TaF3Cl (Pm-3m)

TaF3Cl was modelled from VF3Cl (Pm-3m; itself a randomly generated crystal) by replacing V by Ta.

Method
The geometry is from r2SCAN (VASP, 520 eV cutoff) under symmetry constraints. Values from PBEsol (VASP), the machine-learned potential PET-OMat-S and LAK (VASP) follow a separate relaxation.

Computing times, on virtual CPUs of a shared Intel Xeon server
Method | k-points | One run
r2SCAN (VASP) | 9×9×9 | not given
r2SCAN (GPAW) | 9×9×9 | 96 s on 2 CPUs
PBEsol (VASP) | 9×9×9 | not given
LAK (VASP) | 9×9×9 | not given
PET-OMat-S | n/a | under 1 s on 1 CPU
One run is the wall time to compute the 5-atom cell from scratch, at fixed geometry with those k-points, plus any analysis of its bands, orbitals and charges, which differs between methods.

A machine-learned potential finds that this structure, once disturbed, distorts and gains at least 290 meV per atom. The density of states is a broadened average over interpolated bands, and can be 20% or more from the value at the Fermi level itself.

Structure
{"space_group": "Pm-3m (No. 221)", "abc_angstrom": [4.048, 4.048, 4.048], "angles": [90, 90, 90], "sites": [["F", "3c", 0, 0.5, 0.5], ["Cl", "1a", 0, 0, 0], ["Ta", "1b", 0.5, 0.5, 0.5]]}

Properties
Formation energy (eV/atom): r2SCAN gives −2.359, PBEsol gives −2.131, LAK gives −2.514
Volume per atom (Å³): r2SCAN gives 13.27, PBEsol gives 13.13, PET-OMat-S gives 13.68, LAK gives 13.55
Bulk modulus (GPa): PBEsol gives 160
Density of states at E_F (states/eV per atom): r2SCAN gives 0.37, PBEsol gives 0.35, LAK gives 0.39
Shear modulus (GPa): PBEsol gives 48
Highest phonon at Γ (cm⁻¹): PBEsol gives 410, PET-OMat-S gives 372

It has no band gap in r2SCAN, and the states at the Fermi level are mainly Ta d.

Stability
At 0 K, PBEsol finds it unstable, with imaginary vibration at the zone centre (down to 103i cm⁻¹).